Relaxed point defects in Ca2MnAlO5 (Ima2)

Each is one defect in a periodic cell, named by the atoms that it adds and removes. Nearby atoms may have rearranged, and its site needn't be the most stable one. Unless it was free, the lattice is the bulk crystal's, which may come from another functional.

One interstitial O atom (Al2Ca4Mn2O11, net moment 8 μB), relaxed in r2SCAN+U with the lattice free:
19
Lattice="0.0033 -0.0574 5.3524 -0.0399 5.5614 -0.0603 -7.3963 -8.2008 -7.943" pbc="T T T"
O -7.38 -3.962 -6.601
O -5.425 -5.801 -5.378
Ca -5.792 -2.534 -5.338
O -7.168 -4.201 -3.9
Al -3.707 -3.179 -2.812
Ca -5.824 -5.669 -2.552
Mn -7.328 -2.725 -2.628
O -5.201 -2.327 -2.458
O -3.82 0.832 -1.984
O -2.031 -0.101 -0.243
Al -3.875 0.413 -0.23
Ca -1.681 2.837 -0.075
O -2.926 -0.872 0.708
O -3.741 -3.649 0.785
O -0.297 1.45 1.3
Ca -1.682 -0.225 2.686
Mn -0.049 2.723 2.675
O -2.199 3.037 2.938
O -0.095 1.186 3.985
